Relaxed structures: I4/mcm Ba3SiO5(112) on I-42d CuGaS2(110)

1 cell of Ba3SiO5(112) on 2 of CuGaS2(110), with [11-1] along [1-10]; the film is strained by +2.0% and −1.4% in the plane and −0.1% along its normal. The learned potential PET-MAD placed the film on the substrate, for up to three pairs of terminations. DFT then relaxed up to 6 Å on each side of the interface, with the rest of the substrate held and the rest of the film rigid, and the same atoms of each slab alone.

The interface (30 Ba, 24 Cu, 24 Ga, 50 O, 48 S and 10 Si atoms), relaxed in r2SCAN+rVV10:
186
Lattice="4.3727 6.0972 0 -8.5019 6.0972 0 0 0 56" pbc="T T F"
S -3.189 2.337 7.374
S -5.254 8.434 7.374
S -7.486 5.406 7.699
S -1.048 5.406 7.699
Cu -1.369 3.237 8.228
Ga -5.573 6.471 8.219
Ga 0.864 6.471 8.219
Cu -3.434 9.334 8.228
Cu -6.149 8.968 9.396
Cu 0.289 8.968 9.396
S 0.088 2.283 9.607
S -4.242 5.25 9.574
S 2.195 5.25 9.574
Ga -2.126 6.092 9.572
Ga 4.312 6.092 9.572
S -1.976 8.38 9.607
S -3.174 2.287 11.44
Cu -5.294 6.093 11.436
Cu 1.143 6.093 11.436
S -5.239 8.384 11.44
Ga -1.013 3.061 11.45
S -7.455 5.346 11.458
S -1.018 5.346 11.458
Ga -3.078 9.158 11.45
Cu 0 0 13.327
S 0.029 2.285 13.328
Ga -4.251 3.049 13.327
Ga 2.186 3.049 13.327
S -4.22 5.337 13.325
S 2.218 5.337 13.325
Cu -2.065 6.097 13.327
S -2.035 8.382 13.328
S -3.187 2.288 15.204
Cu -1.032 3.049 15.202
S -1.003 5.334 15.201
Ga -5.283 6.097 15.202
Ga 1.154 6.097 15.202
S -5.252 8.385 15.204
Cu -3.097 9.146 15.202
S -3.067 11.431 15.201
Ga 0 0 17.078
S 0.031 2.288 17.076
Cu -4.251 3.049 17.078
Cu 2.186 3.049 17.078
S -4.221 5.334 17.08
S 2.216 5.334 17.08
Ga -2.065 6.097 17.078
S -2.033 8.385 17.076
Ga -1.032 3.049 18.954
S -7.438 5.337 18.956
S -1.001 5.337 18.956
Cu -5.283 6.097 18.954
Cu 1.154 6.097 18.954
S -5.254 8.382 18.952
S 1.183 8.382 18.952
Ga -3.097 9.146 18.954
Cu 0 0 20.83
S 0.029 2.285 20.831
Ga -4.251 3.049 20.83
Ga 2.186 3.049 20.83
S -4.22 5.337 20.828
S 2.218 5.337 20.828
Cu -2.065 6.097 20.83
S -2.035 8.382 20.831
S -3.187 2.288 22.707
Cu -1.032 3.049 22.706
S -1.003 5.334 22.704
Ga -5.283 6.097 22.706
Ga 1.154 6.097 22.706
S -5.252 8.385 22.707
Cu -3.097 9.146 22.706
S -3.067 11.431 22.704
S -1.981 8.393 24.532
Ga 0.009 0.026 24.558
S -0.053 2.307 24.606
Cu 2.106 3.056 24.568
S -4.177 5.292 24.571
S 2.221 5.346 24.588
Ga -2.05 6.117 24.564
Cu 0.194 9.091 24.706
S -5.193 8.248 26.286
S -7.323 5.344 26.368
S -0.968 5.306 26.434
Ga -3.084 9.152 26.382
Ga -1.214 3.01 26.498
Cu -5.081 5.944 26.585
Cu 1.268 5.966 26.633
S 1.056 8.3 26.704
Ga 1.967 3.419 27.507
Cu -0.249 0.253 27.746
Cu -2.536 6.242 27.694
S 0.096 2.393 28.291
S -2.293 8.397 28.32
S 2.375 5.293 28.526
S -4.282 5.313 28.604
Ga -0.133 9.184 28.633
Ba -0.391 5.668 30.199
Ba -6.927 5.125 30.445
O -0.053 8.652 30.365
Ba 1.492 2.743 31.418
O -0.172 0.591 31.566
O 1.664 5.542 31.599
O -4.638 10.148 31.604
O -5.519 6.77 31.846
O -0.996 4.151 31.908
O -1.729 7.164 31.859
Si -0.773 8.465 31.892
Si 3.212 5.477 32.069
Ba -3.435 5.205 32.302
O -1.563 9.815 32.353
O 0.467 8.29 32.907
Ba -1.457 2.233 33.683
O 3.244 5.551 33.703
Ba -4.028 8.678 33.768
Ba 0.202 5.639 33.907
Ba -6.865 6.069 33.91
O 1.44 2.854 34.051
O -2.27 4.46 35.018
O -4.415 5.984 35.009
Ba -0.431 9.23 35.219
O -2.009 7.115 35.347
O -2.875 10.307 35.646
Si 1.318 2.733 35.69
Si -2.925 5.803 35.687
O 1.406 7.351 35.778
O 0.371 1.437 35.995
Ba 3.234 5.413 36.205
O -5.69 8.646 36.349
O 0.669 4.082 36.361
O -3.011 5.67 37.331
Ba -1.791 2.879 37.586
Ba -6.048 5.936 37.584
Ba -0.181 6.338 37.586
Ba -3.288 8.577 37.586
O -0.454 9.243 37.842
O 2.224 6.263 38.822
O -4.131 10.832 38.813
Ba 1.799 3.403 38.966
O 0.289 1.285 39.178
O -0.6 4.548 39.48
Si 3.717 6.081 39.484
O -4.853 7.598 39.48
Si -0.545 9.111 39.474
O -1.494 7.813 39.779
Ba -3.003 5.692 39.99
O -3.425 2.828 40.133
O -5.568 4.361 40.146
O 3.627 5.949 41.116
Ba -1.023 2.758 41.371
Ba 0.59 6.215 41.368
Ba -6.418 6.617 41.37
Ba -3.655 9.256 41.371
O 1.81 3.425 41.626
O -1.867 5.014 42.598
O -4.013 6.542 42.607
Ba -4.438 3.682 42.751
O -1.576 7.661 42.962
Si 1.719 3.293 43.258
Si -2.521 6.36 43.268
O 1.784 7.877 43.264
O -2.464 10.925 43.265
O 0.791 1.975 43.545
Ba 3.611 5.952 43.727
O -5.303 9.2 43.944
O 1.05 4.625 43.951
O -2.623 6.234 44.914
Ba -1.409 3.43 45.059
Ba -2.867 9.134 45.065
Ba -5.718 6.553 45.156
O -4.401 3.506 45.335
Ba 0.265 6.868 45.298
O 2.71 6.852 46.153
O -3.608 11.482 46.169
Ba 2.183 3.982 46.667
O 0.621 1.934 46.772
Si -0.228 0.544 46.916
Si -4.504 3.621 46.972
O -0.305 4.86 47.216
O -4.264 8.542 47.227
O -5.136 5.07 47.384
O -1.145 8.516 47.43
Ba -2.706 6.362 47.54
O -3.006 3.541 47.592
O 3.927 6.266 48.479
Ba -2.974 10.261 48.498
Ba -0.93 3.013 48.661

The strained slab of I4/mcm Ba3SiO5(112) alone (30 Ba, 50 O and 10 Si atoms), relaxed in r2SCAN+rVV10:
90
Lattice="4.3727 6.0972 0 -8.5019 6.0972 0 0 0 32" pbc="T T F"
Ba -0.316 6.106 6.835
Ba -6.732 4.91 6.999
O -0.746 8.918 7.01
Ba 1.502 2.751 7.948
O 1.804 5.547 7.86
O -0.05 0.571 8.056
O -4.566 10.118 8.1
O -5.436 6.638 8.233
O -0.902 4.252 8.293
Si 3.295 5.474 8.503
Si -0.97 8.55 8.578
O -1.838 7.171 8.714
Ba -3.388 5.104 8.86
O 0.457 8.322 9.343
O -1.711 9.812 9.32
O 3.179 5.582 10.139
Ba -1.459 2.226 10.19
Ba -3.986 8.648 10.325
Ba 0.213 5.662 10.421
Ba -6.842 6.063 10.417
O 1.417 2.855 10.564
O -2.238 4.482 11.522
O -4.378 6.01 11.516
Ba -0.424 9.254 11.767
O -1.967 7.128 11.943
Si 1.309 2.727 12.209
Si -2.901 5.816 12.212
O -2.892 10.365 12.23
O 1.421 7.353 12.254
O 0.363 1.431 12.513
Ba 3.226 5.407 12.724
O 0.661 4.076 12.88
O -5.698 8.64 12.867
O -3.019 5.664 13.85
Ba -1.799 2.873 14.105
Ba -6.056 5.93 14.102
Ba -0.189 6.332 14.104
Ba -3.296 8.571 14.105
O -0.463 9.237 14.36
O 2.216 6.257 15.341
O -4.14 10.826 15.332
Ba 1.791 3.397 15.485
O 0.281 1.279 15.696
O -0.608 4.542 15.999
Si 3.708 6.075 16.002
O -4.861 7.592 15.998
Si -0.554 9.105 15.992
O -1.502 7.807 16.298
Ba -3.011 5.686 16.509
O -3.433 2.822 16.652
O -5.576 4.355 16.665
O 3.618 5.943 17.635
Ba -1.031 2.752 17.89
Ba 0.581 6.209 17.887
Ba -6.426 6.612 17.889
Ba -3.664 9.25 17.889
O 1.802 3.419 18.145
O -1.875 5.008 19.116
O -4.022 6.536 19.125
Ba -4.446 3.676 19.269
O -1.584 7.655 19.481
Si 1.711 3.287 19.777
Si -2.529 6.354 19.787
O 1.776 7.871 19.783
O -2.473 10.918 19.784
O 0.783 1.969 20.063
Ba 3.603 5.945 20.245
O 1.041 4.619 20.469
O -5.311 9.194 20.463
O -2.632 6.228 21.433
Ba -1.417 3.424 21.577
Ba -2.875 9.128 21.583
Ba -5.726 6.547 21.675
Ba 0.257 6.862 21.816
O -4.41 3.5 21.854
O 2.701 6.846 22.672
O -3.616 11.476 22.688
Ba 2.175 3.976 23.186
O 0.613 1.928 23.29
Si -0.236 0.538 23.435
Si -4.512 3.615 23.491
O -0.313 4.854 23.734
O -4.272 8.536 23.745
O -5.144 5.064 23.902
O -1.153 8.51 23.949
O -3.014 3.535 24.111
Ba -2.714 6.356 24.058
O 3.919 6.26 24.998
Ba -2.983 10.255 25.017
Ba -0.938 3.007 25.179
